Relaxed surfaces of HfNi (Cmcm)

Miller indices refer to the conventional cell with roughly a = 3.2 Å, b = 9.8 Å, c = 4.1 Å. A slab's termination, or an adsorbate's site, needn't be the most stable one. Unless it was free, the lattice is the bulk crystal's, which may come from another functional.

A (010) slab (6 Hf and 6 Ni atoms), relaxed in r2SCAN:
12
Lattice="3.2138 0 0 0 4.0461 0 0 0 27.5747" pbc="T T F"
Hf 0 3.035 7.576
Ni 1.607 1.012 8.047
Ni 1.607 3.035 9.672
Hf 0 1.012 10.234
Hf 1.607 3.035 12.416
Ni 0 1.012 12.96
Ni 0 3.035 14.615
Hf 1.607 1.012 15.159
Hf 0 3.035 17.341
Ni 1.607 1.012 17.903
Ni 1.607 3.035 19.528
Hf 0 1.012 19.999

A (111) slab (12 Hf and 12 Ni atoms), relaxed in r2SCAN:
24
Lattice="5.1719 0 0 -0.9985 5.0698 0 0 0 28.0006" pbc="T T F"
Ni 1.77 0.705 7.692
Hf 1.818 3.33 7.698
Hf 4.338 1.202 8.224
Ni 4.389 3.822 8.296
Ni 0.81 2.536 9.868
Hf 1.82 0.109 10.103
Hf 3.369 3.098 10.594
Ni 4.405 0.678 10.737
Ni -0.235 4.455 12.411
Hf 0.805 2.024 12.497
Hf 2.364 4.949 13.048
Ni 3.384 2.512 13.201
Ni -0.209 1.169 14.8
Hf -0.188 3.802 14.952
Hf 2.37 1.657 15.504
Ni 2.412 4.296 15.59
Ni 3.942 3.003 17.264
Hf 4.977 0.583 17.407
Hf 1.355 3.572 17.897
Ni 2.365 1.146 18.132
Ni 2.96 4.929 19.704
Hf 4.008 2.479 19.776
Hf 1.357 0.352 20.303
Ni 1.405 2.976 20.309
